Relaxed point defects in AlIn2P3 (Imm2)

Each is one defect in a periodic cell, named by the atoms that it adds and removes. Nearby atoms may have rearranged, and its site needn't be the most stable one. Unless it was free, the lattice is the bulk crystal's, which may come from another functional.

One interstitial In atom (Al8In17P24, charge +1), relaxed in r2SCAN+rVV10:
49
Lattice="8.112 0 -5.7416 -8.112 0 -5.7416 0 12.1764 0" pbc="T T T"
P 0.037 10.22 -10.154
P 0.017 1.893 -10.097
P -0.001 6.004 -9.929
In -1.992 1.988 -8.562
In 2.037 2.068 -8.601
Al -1.988 6.006 -8.646
In -1.978 10.241 -8.63
Al 2.049 6.041 -8.545
In 2.036 10.465 -8.385
P -1.768 8.008 -7.418
P -1.986 4.139 -7.228
P 2.051 4.161 -7.18
P 2.042 8.068 -7.206
P -6.073 0.006 -7.019
P -2.011 12.166 -6.981
P 6.09 12.175 -6.987
P 2.036 0.205 -6.849
In -3.714 7.984 -5.954
In 7.828 7.977 -5.918
In -8.086 4.011 -5.755
In -4.032 4.002 -5.757
Al -0.031 0.033 -5.656
Al 4.111 0.027 -5.659
In 0.007 4.084 -5.686
In 4.09 4.075 -5.682
In 4.027 8.085 -5.654
Al -8.084 12.166 -5.741
Al -4.063 12.165 -5.739
In 0.062 8.086 -5.647
P -4.053 1.889 -4.351
In -6.042 8.227 -4.393
P -4.063 10.22 -4.403
P 4.099 1.941 -4.322
P -0.021 1.951 -4.321
P 0.004 10.256 -4.349
P 4.079 10.252 -4.346
P -4.016 6.012 -4.207
P 0.016 6.078 -4.113
P 4.077 6.075 -4.119
In 2.039 1.987 -2.867
Al -2.031 6.019 -2.901
In -2.044 10.234 -2.88
In -2.045 2.006 -2.818
Al 2.049 6.06 -2.848
In 2.041 10.185 -2.842
P -2.227 8.013 -1.651
P 2.05 4.124 -1.513
P -2.029 4.154 -1.478
P 2.051 8.006 -1.507

One interstitial In atom (Al8In17P24, charge +2, atomic moments summing to 0.6 μB), relaxed in r2SCAN+rVV10:
49
Lattice="8.112 0 -5.7416 -8.112 0 -5.7416 0 12.1764 0" pbc="T T T"
P 0.004 1.895 -10.099
P 0.057 10.21 -10.149
P 0.028 6.032 -9.93
In -1.997 1.994 -8.551
In 2.039 2.053 -8.63
Al -1.99 6.022 -8.642
In -1.989 10.236 -8.633
Al 2.045 5.982 -8.511
In 2.039 10.477 -8.369
P -1.783 8.015 -7.407
P 2.048 4.12 -7.165
P -1.99 4.155 -7.227
P 2.046 8.052 -7.247
P -6.066 0.016 -7.02
P -2.009 12.159 -6.986
P 6.096 12.162 -6.987
P 2.042 0.211 -6.852
In -3.725 7.992 -5.951
In 7.825 7.986 -5.93
In -4.047 4.012 -5.764
Al -8.072 12.17 -5.751
Al -0.031 0.029 -5.659
Al 4.118 0.026 -5.66
In -0.003 4.081 -5.68
In 4.095 4.076 -5.679
In 0.056 8.084 -5.666
In 4.035 8.083 -5.668
Al -4.064 12.17 -5.747
P -4.035 1.894 -4.356
In -6.052 8.243 -4.378
P -4.077 10.209 -4.4
P 0.02 10.246 -4.356
P 4.069 10.243 -4.353
P -0.024 1.945 -4.324
P 4.105 1.941 -4.324
P -4.046 6.041 -4.194
P 0.024 6.086 -4.116
P 4.069 6.084 -4.118
In 2.039 1.983 -2.883
Al -2.027 6.03 -2.897
In -2.03 10.233 -2.885
In -2.036 2 -2.808
Al 2.047 6.05 -2.831
In 2.043 10.196 -2.826
P -2.224 8.018 -1.651
P 2.046 4.114 -1.517
P -2.03 4.16 -1.484
P 2.046 8.009 -1.476
In 0.028 4.012 -0.022

P in place of one In atom (Al8In15P25, charge +2), relaxed in r2SCAN+rVV10:
48
Lattice="8.112 0 -5.7416 -8.112 0 -5.7416 0 12.1764 0" pbc="T T T"
P -0.002 2.184 -10.282
P 0.001 5.872 -10.058
P -0.002 10.299 -10.126
In -2.058 10.181 -8.651
In 2.055 10.18 -8.653
In -2.05 2.039 -8.636
In 2.042 2.037 -8.633
Al -2.076 6.023 -8.648
Al 2.074 6.025 -8.646
P -1.984 7.989 -7.343
P 1.98 7.992 -7.341
P 2.062 4.15 -7.242
P -2.066 4.15 -7.241
P -1.998 0.017 -7.077
P 1.998 0.014 -7.076
P -6.059 0.002 -6.995
P 6.059 0.002 -6.996
In -0.004 8.104 -5.763
Al 0 12.161 -5.753
Al -4.003 0.008 -5.743
Al 4.003 0.005 -5.743
In -4.064 4.076 -5.664
In -0.003 4.1 -5.73
In 4.06 4.075 -5.667
In -3.977 8.05 -5.746
In 3.969 8.048 -5.745
P -0.002 1.936 -4.401
P -4.016 10.229 -4.42
P -0.003 10.24 -4.378
P 4.015 10.228 -4.419
P -4.012 1.928 -4.342
P 4.004 1.928 -4.345
P -0.002 6.103 -4.157
P -3.977 6.06 -4.101
P 3.973 6.057 -4.098
In -2.033 10.18 -2.858
In 2.028 10.183 -2.861
In -1.968 1.974 -2.825
In 1.96 1.974 -2.825
Al -1.941 6.113 -2.798
Al 1.937 6.116 -2.796
P -2.063 8.031 -1.469
P 2.057 8.036 -1.47
P -1.82 4.154 -1.321
P 1.812 4.155 -1.315
Al -0.001 0.042 -0.056
P -0.001 4.105 -0.001
In -0.003 8.129 -0.03

P in place of one In atom (Al8In15P25, charge +1, atomic moments summing to 0.5 μB), loosely relaxed in r2SCAN+rVV10:
48
Lattice="8.112 0 -5.7416 -8.112 0 -5.7416 0 12.1764 0" pbc="T T T"
P -0.004 2.064 -10.236
P -0.002 10.27 -10.126
P -0.006 5.981 -10.002
In -2.03 2.018 -8.637
In 2.021 2.017 -8.637
Al 2.038 6.048 -8.639
Al -2.045 6.051 -8.638
In -2.045 10.178 -8.632
In 2.04 10.179 -8.633
P 2.059 4.149 -7.25
P -2.064 4.151 -7.25
P -2.006 7.999 -7.303
P 1.999 7.999 -7.308
P -2.01 0.01 -7.055
P 2.008 0.009 -7.053
P -6.069 0.005 -7.002
P 6.069 0.003 -7.002
In -0.003 8.095 -5.755
Al -4.022 0.009 -5.737
Al 4.023 0.006 -5.739
P -8.106 4.103 -5.744
In -4.089 4.083 -5.696
In -0.003 4.097 -5.743
In 4.084 4.082 -5.698
In -4.012 8.063 -5.736
In 4.003 8.06 -5.739
Al -0.001 12.164 -5.748
P -4.025 1.934 -4.351
P -0.004 1.935 -4.401
P 4.019 1.932 -4.356
P -4.033 10.239 -4.402
P 0 10.24 -4.379
P 4.03 10.237 -4.404
P -0.003 6.096 -4.157
P -4.011 6.065 -4.112
P 4.006 6.065 -4.113
In -2.031 10.182 -2.859
In 2.029 10.183 -2.858
In -1.98 1.991 -2.831
In 1.975 1.989 -2.838
Al -1.97 6.098 -2.821
Al 1.967 6.1 -2.824
P -2.05 8.026 -1.489
P 2.044 8.026 -1.49
P -1.844 4.161 -1.381
P 1.847 4.161 -1.388
Al -0.002 0.02 -0.02
In -0.002 8.109 -0.014

Al in place of one P atom (Al9In16P23, charge -1, atomic moments summing to 0.5 μB), relaxed in r2SCAN+rVV10:
48
Lattice="8.112 0 -5.7416 -8.112 0 -5.7416 0 12.1764 0" pbc="T T T"
In -0.007 8.059 -11.465
Al -0.014 1.927 -10.177
P 0.031 10.22 -10.137
P -0.03 6.078 -9.898
Al -2.037 6.106 -8.594
Al 1.985 6.073 -8.603
In -1.992 10.232 -8.595
In 2.032 10.177 -8.585
In 1.994 1.899 -8.523
In -1.967 2.102 -8.51
P -2.034 8.056 -7.261
P 2.019 4.142 -7.242
P -2.106 4.24 -7.156
P 2.014 8.003 -7.247
P -5.991 12.127 -7.116
P -2.019 0.02 -6.974
P 6.124 12.167 -7.036
P 2.086 12.115 -6.924
In -4.081 8.098 -5.766
In 4.075 8.061 -5.774
Al -4.042 0 -5.725
Al 4.128 0 -5.693
In -4.15 4.095 -5.688
In -0.017 4.107 -5.739
In 4.059 4.074 -5.736
In -0.015 8.087 -5.737
Al 0.014 12.172 -5.713
P -4.088 1.92 -4.36
P 0.005 1.941 -4.387
P 4.099 1.939 -4.353
P -4.076 10.239 -4.387
P 0.001 10.236 -4.374
P 4.127 10.207 -4.408
P -4.114 6.132 -4.155
P 4.067 6.095 -4.163
P -0.004 6.102 -4.15
In -2.032 2.002 -2.883
In 2.043 2.016 -2.885
Al -2.065 6.116 -2.923
Al 2.041 6.096 -2.891
In 2.08 10.143 -2.936
In -2.045 10.182 -2.881
P -2.095 4.202 -1.601
P 2.003 4.184 -1.548
P -2.015 8.02 -1.541
P 2.01 8.02 -1.536
In -0.088 4.09 -0.074
Al 0.121 12.065 -0.116

In in place of one P atom (Al8In17P23, charge -2), loosely relaxed in r2SCAN+rVV10:
48
Lattice="8.112 0 -5.7416 -8.112 0 -5.7416 0 12.1764 0" pbc="T T T"
In -0.006 8.048 -11.471
In 0.002 1.856 -10.18
P 0.008 10.185 -10.156
P -0.006 6.111 -9.874
Al -2.007 6.106 -8.573
Al 2.004 6.107 -8.577
In -1.99 10.223 -8.591
In 1.998 10.225 -8.588
In -2.054 2.029 -8.513
In 2.053 2.032 -8.512
P -2.093 4.219 -7.171
P 2.094 4.22 -7.17
P -2.027 8.049 -7.241
P 2.021 8.05 -7.242
P -6.042 12.115 -7.099
P 6.056 12.116 -7.093
P -2.065 12.157 -6.939
P 2.075 12.162 -6.941
In -0.001 4.096 -5.76
In -4.098 8.076 -5.779
In 4.092 8.077 -5.784
Al 0.005 0.001 -5.73
In -4.124 4.083 -5.693
In 4.124 4.086 -5.688
In -0.003 8.086 -5.725
Al -4.088 12.171 -5.705
Al 4.095 12.173 -5.705
P -4.034 1.924 -4.352
P -0.002 1.939 -4.394
P -4.124 10.212 -4.406
P 0.004 10.241 -4.382
P 4.13 10.211 -4.407
P 4.034 1.926 -4.349
P -4.109 6.123 -4.152
P 0.001 6.088 -4.157
P 4.11 6.127 -4.153
In -2.013 1.999 -2.872
In 2.009 2 -2.872
Al -2.06 6.094 -2.919
Al 2.063 6.096 -2.919
In -2.079 10.161 -2.935
In 2.085 10.156 -2.934
P -2.048 4.197 -1.579
P 2.046 4.199 -1.58
P -2.009 8.013 -1.563
P 2.004 8.012 -1.559
Al 0.008 12.018 -0.14
In -0.003 4.139 -0.049

In in place of one P atom (Al8In17P23, charge -1, atomic moments summing to 0.5 μB), loosely relaxed in r2SCAN+rVV10:
48
Lattice="8.112 0 -5.7416 -8.112 0 -5.7416 0 12.1764 0" pbc="T T T"
In -0.006 8.058 -11.467
In -0.009 1.902 -10.192
P 0.032 10.209 -10.142
P -0.031 6.09 -9.893
Al -2.035 6.116 -8.589
Al 1.983 6.082 -8.597
In -1.985 10.237 -8.594
In 2.028 10.179 -8.585
In 2.064 1.904 -8.448
In -2.039 2.121 -8.44
P -2.03 8.064 -7.259
P 2.031 4.163 -7.218
P 2.01 8.01 -7.243
P -2.121 4.272 -7.124
P -5.981 12.11 -7.138
P 6.118 12.15 -7.057
P -2.027 0.011 -6.956
P 2.101 12.094 -6.896
In -4.085 8.099 -5.778
In 4.081 8.057 -5.786
In -4.169 4.1 -5.668
In -0.016 4.111 -5.736
In 4.071 4.082 -5.719
In -0.015 8.087 -5.734
Al -4.053 12.168 -5.719
Al 0.015 12.168 -5.709
Al 4.146 12.165 -5.681
P -4.083 1.915 -4.359
P 0.006 1.941 -4.394
P 4.093 1.937 -4.352
P -4.087 10.231 -4.389
P 0.002 10.232 -4.374
P 4.143 10.193 -4.411
P -4.127 6.144 -4.156
P 4.077 6.107 -4.16
P -0.003 6.103 -4.149
In 2.091 10.129 -2.954
In -2.026 1.994 -2.891
In 2.036 2.009 -2.889
Al -2.072 6.122 -2.938
Al 2.046 6.099 -2.901
In -2.054 10.168 -2.896
P -2.12 4.206 -1.628
P 2.015 4.186 -1.566
P -2.012 8.014 -1.548
P 2.009 8.016 -1.543
Al 0.122 12.006 -0.171
In -0.099 4.171 -0.134

P in place of one Al atom (Al15In32P49, charge +2), relaxed in r2SCAN+rVV10:
96
Lattice="8.112 0 -11.4833 8.112 0 11.4833 8.112 -12.1764 0" pbc="T T T"
P 8.114 0 -11.45
P 12.169 -6.088 -9.884
In 14.157 -10.219 -8.594
Al 10.145 -6.068 -8.608
Al 14.194 -6.109 -8.608
In 10.182 -1.957 -8.594
P 14.208 -8.053 -7.268
P 10.129 -4.124 -7.268
P 6.083 0 -6.983
P 10.143 0 -6.983
In 12.166 -8.103 -5.74
In 16.225 -8.102 -5.73
In 8.113 -4.074 -5.73
In 12.172 -4.073 -5.74
Al 8.113 0 -5.701
P 12.15 -10.257 -4.35
P 16.224 -10.245 -4.362
P 8.113 -1.931 -4.362
P 12.187 -1.92 -4.351
P 8.114 -6.082 -4.155
P 12.17 -6.088 -4.169
P 16.225 -6.094 -4.155
In 10.094 -10.136 -2.879
Al 10.145 -6.08 -2.884
Al 14.194 -6.096 -2.884
In 14.243 -2.039 -2.879
In 14.195 -10.179 -2.849
In 18.254 -10.179 -2.849
In 6.082 -1.997 -2.849
In 10.143 -1.997 -2.849
P 10.157 -8.01 -1.516
P 14.202 -8.013 -1.516
P 18.248 -8.013 -1.516
P 6.089 -4.163 -1.517
P 10.136 -4.163 -1.516
P 14.18 -4.166 -1.516
P 6.049 0 -1.263
P 10.177 0 -1.263
P 1.894 0.001 -1.219
P 14.332 0 -1.22
In 8.113 -8.085 -0.053
In 16.224 -4.091 -0.053
In 12.185 -8.07 0.003
In 16.225 -8.055 0.007
In 20.265 -8.071 0.003
In 4.073 -4.106 0.003
In 8.112 -4.121 0.007
In 12.153 -4.106 0.004
Al 8.113 0 0.011
Al 4.044 0.001 0.065
Al 12.183 0 0.064
P 8.114 -10.359 1.293
P 16.224 -10.231 1.343
P 8.113 -1.946 1.342
P 16.225 -1.818 1.293
P 12.172 -10.229 1.356
P 20.278 -10.231 1.355
P 4.061 -1.946 1.355
P 12.166 -1.946 1.355
P 8.113 -6.141 1.596
P 12.169 -6.088 1.6
P 16.225 -6.035 1.596
In 10.182 -10.219 2.891
In 14.212 -10.171 2.874
In 18.238 -10.172 2.874
Al 10.144 -6.109 2.875
Al 14.194 -6.068 2.875
In 6.1 -2.005 2.874
In 10.126 -2.005 2.874
In 14.156 -1.957 2.89
P 10.13 -8.053 4.216
P 14.192 -8.008 4.216
P 18.259 -8.009 4.216
P 6.078 -4.168 4.216
P 10.145 -4.168 4.216
P 14.208 -4.123 4.215
P 6.082 0 4.455
P 10.145 0 4.455
In 12.173 -8.103 5.743
In 16.226 -8.061 5.72
In 8.112 -4.115 5.72
In 12.165 -4.073 5.743
Al 8.113 0 5.72
Al 4.081 0 5.769
Al 12.146 -0.001 5.769
P 12.186 -10.256 7.133
P 16.224 -10.238 7.061
P 8.113 -1.939 7.061
P 12.15 -1.921 7.133
P 12.17 -6.088 7.314
In 14.242 -10.137 8.606
Al 10.145 -6.096 8.599
Al 14.195 -6.081 8.599
In 10.095 -2.04 8.606
P 14.181 -8.01 9.968
P 10.156 -4.166 9.969
